Relaxed crystal structures

TmMgZn2 (Fm-3m), relaxed in r2SCAN:
{"group": "Fm-3m", "cell": {"a": 6.702}, "sites": [["Tm", "4a", 0, 0, 0], ["Mg", "4b", 0.5, 0.5, 0.5], ["Zn", "8c", 0.25, 0.25, 0.25]]}

Na3TmTl4 (Im-3m), relaxed in r2SCAN:
{"group": "Im-3m", "cell": {"a": 7.432}, "sites": [["Tm", "2a", 0, 0, 0], ["Na", "6b", 0, 0.5, 0.5], ["Tl", "8c", 0.25, 0.25, 0.25]]}

TmHg6Tl (P-6m2), relaxed in r2SCAN:
{"group": "P-6m2", "cell": {"a": 6.765, "c": 4.957}, "sites": [["Tm", "1c", "1/3", "2/3", 0], ["Tl", "1f", "2/3", "1/3", 0.5], ["Hg", "3j", 0.8423, 0.1577, 0], ["Hg", "3k", 0.1706, 0.8294, 0.5]]}

Na2TmHg2Tl3 (Cmcm), relaxed in r2SCAN:
{"group": "Cmcm", "cell": {"a": 10.425, "b": 7.533, "c": 10.396}, "sites": [["Tm", "4c", 0, 0.5296, 0.25], ["Na", "8e", 0.2282, 0, 0], ["Tl", "4c", 0, -0.0275, 0.25], ["Hg", "8f", 0, 0.2842, 0.4857], ["Tl", "8g", 0.2325, 0.2531, 0.25]]}

NaTmHg4Tl2 (Amm2), relaxed in r2SCAN:
{"group": "Amm2", "cell": {"a": 5.106, "b": 6.666, "c": 11.45}, "sites": [["Tm", "2a", 0, 0, 0], ["Hg", "2a", 0, 0, 0.5044], ["Tl", "4d", 0, 0.2518, 0.2501], ["Na", "2b", 0.5, 0, 0.3418], ["Hg", "2b", 0.5, 0, 0.8401], ["Hg", "4e", 0.5, 0.2546, 0.5814]]}

Na3TmTl4 (I-4m2), relaxed in r2SCAN:
{"group": "I-4m2", "cell": {"a": 7.426, "c": 7.456}, "sites": [["Tm", "2a", 0, 0, 0], ["Na", "2b", 0, 0, 0.5], ["Na", "4f", 0, 0.5, 0.0203], ["Tl", "8h", 0.2615, 0.7615, 0.25]]}

Na3TmHg2Pb2 (Pn-3m), relaxed in r2SCAN:
{"group": "Pn-3m", "origin": 2, "cell": {"a": 7.374}, "sites": [["Tm", "2a", 0.25, 0.25, 0.25], ["Na", "6d", 0.25, 0.75, 0.75], ["Hg", "4b", 0, 0, 0], ["Pb", "4c", 0.5, 0.5, 0.5]]}

Na3TmHg2Pb2 (R-3m), relaxed in r2SCAN:
{"group": "R-3m", "cell": {"a": 5.16, "c": 26.812}, "sites": [["Tm", "3a", 0, 0, 0], ["Hg", "6c", 0, 0, 0.1208], ["Na", "6c", 0, 0, 0.2425], ["Pb", "6c", 0, 0, 0.3781], ["Na", "3b", 0, 0, 0.5]]}

Na3TmHg2Pb2 (P4/mmm), relaxed in r2SCAN:
{"group": "P4/mmm", "cell": {"a": 3.572, "c": 16.425}, "sites": [["Tm", "1a", 0, 0, 0], ["Pb", "2h", 0.5, 0.5, 0.1292], ["Na", "2g", 0, 0, 0.2611], ["Hg", "2h", 0.5, 0.5, 0.3837], ["Na", "1b", 0, 0, 0.5]]}

Na3TmHg2Pb2 (P4/mmm), relaxed in PBEsol:
{"group": "P4/mmm", "cell": {"a": 3.486, "c": 16.916}, "sites": [["Tm", "1a", 0, 0, 0], ["Hg", "2h", 0.5, 0.5, 0.1076], ["Na", "2g", 0, 0, 0.2275], ["Pb", "2h", 0.5, 0.5, 0.3627], ["Na", "1b", 0, 0, 0.5]]}

Na3TmHg2Pb2 (R3m), relaxed in r2SCAN:
{"group": "R3m", "cell": {"a": 5.211, "c": 25.916}, "sites": [["Tm", "3a", 0, 0, 0], ["Hg", "3a", 0, 0, 0.1223], ["Na", "3a", 0, 0, 0.2471], ["Pb", "3a", 0, 0, 0.3714], ["Na", "3a", 0, 0, 0.4972], ["Hg", "3a", 0, 0, 0.6223], ["Na", "3a", 0, 0, 0.7521], ["Pb", "3a", 0, 0, 0.8782]]}
